Relaxed crystal structures

MnVF6 (Imma), relaxed in r2SCAN+U:
{"group": "Imma", "cell": {"a": 7.33, "b": 7.384, "c": 10.589}, "sites": [["Mn", "4a", 0, 0, 0], ["V", "4c", 0.25, 0.25, 0.25], ["F", "4e", 0, 0.25, 0.3066], ["F", "4e", 0, 0.25, 0.9464], ["F", "16j", 0.1947, 0.07, 0.1328]]}

MnVF6 (P42nm), relaxed in r2SCAN+U:
{"group": "P4_2nm", "cell": {"a": 4.867, "c": 9.083}, "sites": [["Mn", "2a", 0, 0, 0.325], ["V", "2a", 0, 0, 0.6705], ["F", "4c", 0.1983, 0.1983, 0.8126], ["F", "4c", 0.1803, 0.1803, 0.518], ["F", "4c", 0.237, 0.237, 0.1771]]}

LiMnF4 (P21212), relaxed in r2SCAN+U:
{"group": "P2_12_12", "cell": {"a": 4.551, "b": 5.175, "c": 5.448}, "sites": [["Mn", "2a", 0, 0, 0.8868], ["Li", "2b", 0, 0.5, 0.5793], ["F", "4c", 0.2424, 0.1508, 0.124], ["F", "4c", 0.7171, 0.3403, 0.355]]}

LiMn2F6 (Pc), relaxed in PBE+U:
{"group": "Pn", "cell": {"a": 4.786, "b": 4.793, "c": 9.698, "beta": 92.57}, "sites": [["Li", "2a", 0, 0.2605, 0], ["Mn", "2a", 0.0427, 0.2444, 0.334], ["Mn", "2a", 0.0285, 0.247, 0.6668], ["F", "2a", 0.8412, 0.4471, 0.8364], ["F", "2a", 0.2228, 0.0612, 0.815], ["F", "2a", 0.8387, 0.4306, 0.5169], ["F", "2a", 0.2298, 0.0382, 0.5036], ["F", "2a", 0.8149, 0.4688, 0.1705], ["F", "2a", 0.2447, 0.0378, 0.1656]]}

Mn2F5 (C2/c), relaxed in PBE+U:
{"group": "C2/c", "cell": {"a": 13.491, "b": 6.137, "c": 7.452, "beta": 121.77}, "sites": [["Mn", "4a", 0, 0, 0], ["Mn", "4d", 0.25, 0.25, 0.5], ["F", "4e", 0, 0.8715, 0.25], ["F", "8f", 0.1669, 0.1586, 0.2205], ["F", "8f", 0.8862, 0.2554, 0.9966]]}
